Relaxed point defects in BaHgSe2 (Pca21)

Each is one defect in a periodic cell, named by the atoms that it adds and removes. Nearby atoms may have rearranged, and its site needn't be the most stable one. Unless it was free, the lattice is the bulk crystal's, which may come from another functional.

One Hg vacancy (Ba16Hg15Se32), relaxed in r2SCAN+rVV10:
63
Lattice="8.08 7.8565 -7.7946 16.16 0 -15.5892 -16.16 -15.7129 0" pbc="T T T"
Se 17.258 3.482 -20.656
Se 9.182 -4.419 -20.359
Hg 11.48 -2.226 -19.369
Hg 15.639 2.139 -19.375
Hg 19.758 5.803 -19.408
Hg 7.581 -5.815 -19.132
Se 10.194 -0.625 -17.962
Se 2.341 -8.466 -17.809
Se 6.209 -7.306 -17.676
Se 14.442 0.845 -17.607
Se 3.023 -12.315 -16.808
Se 11.015 -4.381 -16.752
Se 6.94 -3.502 -16.73
Se 15.857 5.361 -15.776
Ba 12.538 -1.689 -15.655
Ba 4.415 -9.652 -15.62
Ba 8.505 -6.161 -15.574
Hg 8.605 -2.191 -15.452
Ba 0.441 -13.655 -15.404
Hg 4.624 -5.708 -15.383
Hg 12.604 2.152 -15.254
Se 1.315 -9.219 -14.405
Se 9.912 -0.707 -13.912
Se 5.82 -7.236 -13.782
Se 13.964 0.649 -13.808
Se 1.145 -4.501 -12.864
Se 13.098 4.404 -12.889
Se 9.158 3.481 -12.818
Se 5.238 -3.358 -12.738
Ba -0.57 -9.618 -11.829
Ba 11.732 1.785 -11.618
Hg 7.452 2.195 -11.571
Ba 3.724 -6.006 -11.547
Hg -0.528 -5.748 -11.533
Hg 3.484 -2.099 -11.538
Ba 7.819 -1.693 -11.514
Hg 11.442 5.659 -11.544
Se -1.829 -7.221 -9.97
Se 6.192 0.698 -9.995
Se 2.17 -0.69 -9.94
Se 10.247 7.166 -9.945
Se -1.072 -3.484 -8.927
Se 7.005 4.384 -8.913
Se -5.137 -12.257 -8.841
Se 3.015 -4.317 -8.825
Ba -7.641 -14.172 -7.86
Ba -3.606 -9.552 -7.787
Ba 0.44 -6.151 -7.812
Ba 4.552 -1.591 -7.772
Hg -7.516 -9.944 -7.67
Hg -3.41 -5.74 -7.696
Hg 0.587 -2.182 -7.623
Hg 4.632 2.274 -7.613
Se -6.26 -8.447 -6.083
Se -2.152 -7.185 -6.072
Se 1.845 -0.668 -6.057
Se 5.895 0.776 -6.04
Se 5.149 4.387 -5.108
Se -2.973 -3.484 -5.04
Ba -8.488 -9.636 -3.926
Ba -4.464 -6.196 -3.925
Ba -0.474 -1.688 -3.875
Ba 3.607 1.692 -3.908
